Relaxed surfaces of Gd8Si4O19 (P21)

Miller indices refer to the conventional cell with roughly a = 9.1 Å, b = 7.1 Å, c = 13.4 Å, beta = 108.0°. A slab's termination, or an adsorbate's site, needn't be the most stable one. Unless it was free, the lattice is the bulk crystal's, which may come from another functional.

A (100) slab (32 Gd, 76 O and 16 Si atoms), relaxed in r2SCAN:
124
Lattice="7.119 0 0 0 13.417 0 0 0 31.0232" pbc="T T F"
O 3.15 7.558 7.838
O 3.042 0.745 7.85
O 5.081 2.922 7.867
O 0.515 4.114 7.863
O 5.635 6.273 7.872
O 0.541 10.834 7.904
O 5.604 12.981 7.857
Gd 0.728 13.048 8.043
Gd 2.835 2.974 8.051
Gd 0.755 6.323 8.05
Gd 2.585 9.692 8.105
Si 6.435 9.746 8.415
Si 6.527 3.092 8.529
Si 4.18 6.47 8.506
Si 4.153 13.14 8.507
O 0.432 1.784 8.641
O 3.113 5.184 8.581
O 0.547 8.514 8.637
O 3.175 11.8 8.617
O 6.216 9.999 10.142
O 2.727 2.924 10.212
O 6.265 3.348 10.172
O 0.826 6.268 10.218
O 4.421 6.694 10.158
O 0.848 12.992 10.217
O 4.397 13.414 10.153
O 2.701 9.642 10.252
Gd 2.702 5.174 10.95
Gd 0.862 1.807 10.984
Gd 0.829 8.526 10.971
Gd 2.7 11.901 10.991
Gd 4.452 2.085 11.432
Gd 6.187 5.448 11.395
Gd 4.484 8.825 11.381
Gd 6.19 12.16 11.357
O 6.255 0.934 12.162
O 1.006 4.004 12.182
O 4.398 4.297 12.189
O 2.562 7.352 12.18
O 6.246 7.628 12.196
O 0.973 10.727 12.176
O 4.412 11.026 12.195
O 2.573 0.622 12.281
O 4.097 2.033 13.748
O 6.594 5.339 13.749
O 4.061 8.769 13.722
O 6.588 12.113 13.72
Si 0.64 4.172 13.764
Si 2.948 7.552 13.753
Si 0.593 10.904 13.755
Si 2.851 0.877 13.933
O 6.811 9.681 14.337
O 6.951 2.897 14.375
O 3.863 6.347 14.353
Gd 5.992 0.787 14.51
Gd 4.593 4.131 14.545
Gd 6.049 7.463 14.537
Gd 4.623 10.84 14.528
O 3.88 13.061 14.528
O 1.904 4.45 14.701
O 1.687 7.77 14.708
O 1.857 11.111 14.711
O 5.416 2.305 16.312
O 5.246 5.646 16.315
O 5.464 8.966 16.322
O 0.32 0.355 16.494
Gd 1.063 2.575 16.494
Gd 2.489 5.953 16.486
Gd 1.034 9.285 16.478
Gd 2.432 12.628 16.513
O 3.393 10.519 16.648
O 3.251 3.734 16.686
O 0.304 7.068 16.669
Si 6.41 12.539 17.09
O 3.029 1.303 17.303
Si 4.152 2.511 17.268
O 0.501 4.647 17.301
Si 6.507 5.864 17.27
O 3.035 8.077 17.274
Si 4.2 9.243 17.259
O 0.538 11.383 17.274
O 6.132 12.793 18.741
O 0.852 2.39 18.828
O 4.532 2.689 18.847
O 2.686 5.788 18.826
O 6.121 6.064 18.843
O 0.838 9.118 18.833
O 4.566 9.411 18.841
O 2.695 12.482 18.861
Gd 0.925 4.591 19.642
Gd 2.628 7.968 19.628
Gd 0.892 11.33 19.59
Gd 2.63 1.256 19.666
Gd 6.259 1.515 20.031
Gd 4.421 11.609 20.039
Gd 4.388 4.889 20.051
Gd 6.261 8.241 20.074
O 4.407 0.424 20.806
O 6.26 3.774 20.771
O 4.384 7.147 20.805
O 6.286 10.491 20.81
O 0.837 0.002 20.869
O 2.656 3.416 20.881
O 0.861 6.721 20.865
O 2.704 10.068 20.85
O 6.733 1.616 22.406
O 4.107 4.902 22.385
O 6.672 8.232 22.443
O 3.991 11.632 22.382
Si 0.593 0.276 22.515
Si 0.62 6.945 22.518
Si 2.967 10.324 22.493
Si 2.875 3.67 22.608
Gd 6.143 3.724 22.918
Gd 4.287 0.368 22.98
Gd 4.313 7.092 22.973
Gd 6.394 10.442 22.971
O 4.1 2.582 23.12
O 2.044 0.434 23.165
O 6.708 5.857 23.186
O 2.074 7.142 23.152
O 4.073 9.301 23.158
O 1.521 10.494 23.155
O 6.601 12.671 23.172

A (10-2) slab (32 Gd, 76 O and 16 Si atoms), relaxed in r2SCAN with the first 58 atoms held:
124
Lattice="7.119 0 0 0 18.9792 0 0 0 26.8364" pbc="T T F"
O 2.581 3.199 11.123
O 3.871 10.399 11.093
O 2.587 12.808 11.108
O 3.885 0.752 11.164
O 5.24 8.3 11.251
O 6.252 3.425 11.371
O 6.256 12.902 11.376
Gd 0.897 4.829 11.645
Gd 2.498 8.276 11.59
Gd 0.862 14.395 11.646
Gd 2.433 17.735 11.573
Si 6.412 17.185 11.73
Si 6.514 7.534 11.833
Si 2.954 11.445 11.938
Si 2.852 1.795 12.04
Gd 4.421 4.584 12.125
Gd 4.457 14.15 12.125
Gd 5.993 1.244 12.197
Gd 6.057 10.703 12.181
O 2.697 6.077 12.395
O 2.693 15.554 12.4
O 1.681 10.679 12.52
O 6.14 15.78 12.648
O 0.326 18.227 12.607
O 6.146 6.171 12.662
O 0.311 8.58 12.678
O 4.09 2.44 13.025
O 4.064 11.972 13.037
O 3.045 8.45 13.839
O 3.043 17.888 13.8
O 6.95 2.226 14.074
O 6.81 11.771 14.132
O 0.981 4.689 14.159
O 0.948 14.183 14.152
O 5.438 0.196 14.32
O 5.48 9.656 14.273
O 4.411 4.793 14.442
O 4.427 14.289 14.444
Gd 1.062 0.157 14.63
Gd 1.034 9.661 14.62
Gd 2.673 6.255 14.705
Gd 2.667 15.712 14.723
Si 4.198 8.948 14.904
Si 4.152 18.422 14.895
Si 0.639 3.312 14.976
Si 0.593 12.817 14.985
Gd 6.233 6.005 15.175
Gd 4.622 12.103 15.25
Gd 6.226 15.527 15.157
Gd 4.594 2.599 15.26
O 0.851 7.467 15.439
O 0.867 16.95 15.436
O 1.921 2.604 15.607
O 1.878 12.064 15.561
O 3.251 0.49 15.748
O 4.54 7.571 15.721
O 4.508 17.056 15.728
O 3.391 10.034 15.806
O 2.98 5.411 7.686
O 2.894 15.13 7.834
O 5.725 6.132 8.046
O 6.844 8.882 8.121
O 5.645 15.816 8.067
O 6.797 18.428 8.103
O 0.867 2.017 8.157
O 0.909 11.48 8.188
O 4.382 2.056 8.421
O 4.34 11.565 8.411
Gd 0.739 6.756 8.492
Gd 0.67 16.296 8.501
Si 4.201 6.002 8.625
Gd 2.63 3.395 8.726
Gd 2.624 12.959 8.714
Si 4.188 15.592 8.751
Si 0.576 0.575 8.877
Si 0.596 10.032 8.898
Gd 6.15 3.281 9.126
Gd 4.616 9.434 9.142
Gd 6.149 12.708 9.147
Gd 4.645 18.953 9.136
O 3.563 7.36 9.265
O 0.814 4.684 9.382
O 0.744 14.188 9.356
O 1.901 18.832 9.442
O 1.903 9.341 9.53
O 3.675 16.88 9.615
O 4.407 14.262 9.726
O 4.364 4.781 9.753
O 6.571 1.075 10.01
O 6.559 10.538 9.991
O 0.512 7.011 10.717
O 0.539 16.54 10.724
O 6.597 3.796 16.058
O 6.59 13.351 16.072
O 0.554 0.325 16.811
O 0.548 9.851 16.799
O 2.679 6.097 17.097
O 2.678 15.465 17.177
O 5.207 1.492 17.318
O 3.939 12.979 17.353
O 3.686 3.545 17.457
O 6.317 6.155 17.46
O 6.366 15.633 17.475
Gd 2.481 1.472 17.701
Gd 0.904 7.702 17.675
Gd 2.323 10.995 17.712
Gd 0.965 17.134 17.671
Si 6.35 10.399 17.79
Si 6.518 0.798 17.926
Gd 4.431 7.477 18.123
Gd 4.472 16.879 18.136
Si 2.932 4.83 18.152
Gd 6.062 13.504 18.245
Si 2.964 14.127 18.213
Gd 6.373 4.062 18.295
O 2.687 8.874 18.405
O 2.758 18.288 18.398
O 6.162 8.908 18.558
O 0.159 11.517 18.647
O 6.221 18.32 18.624
O 0.27 1.922 18.724
O 1.445 4.469 18.702
O 4.098 5.449 19.138
O 4.263 14.792 19.1
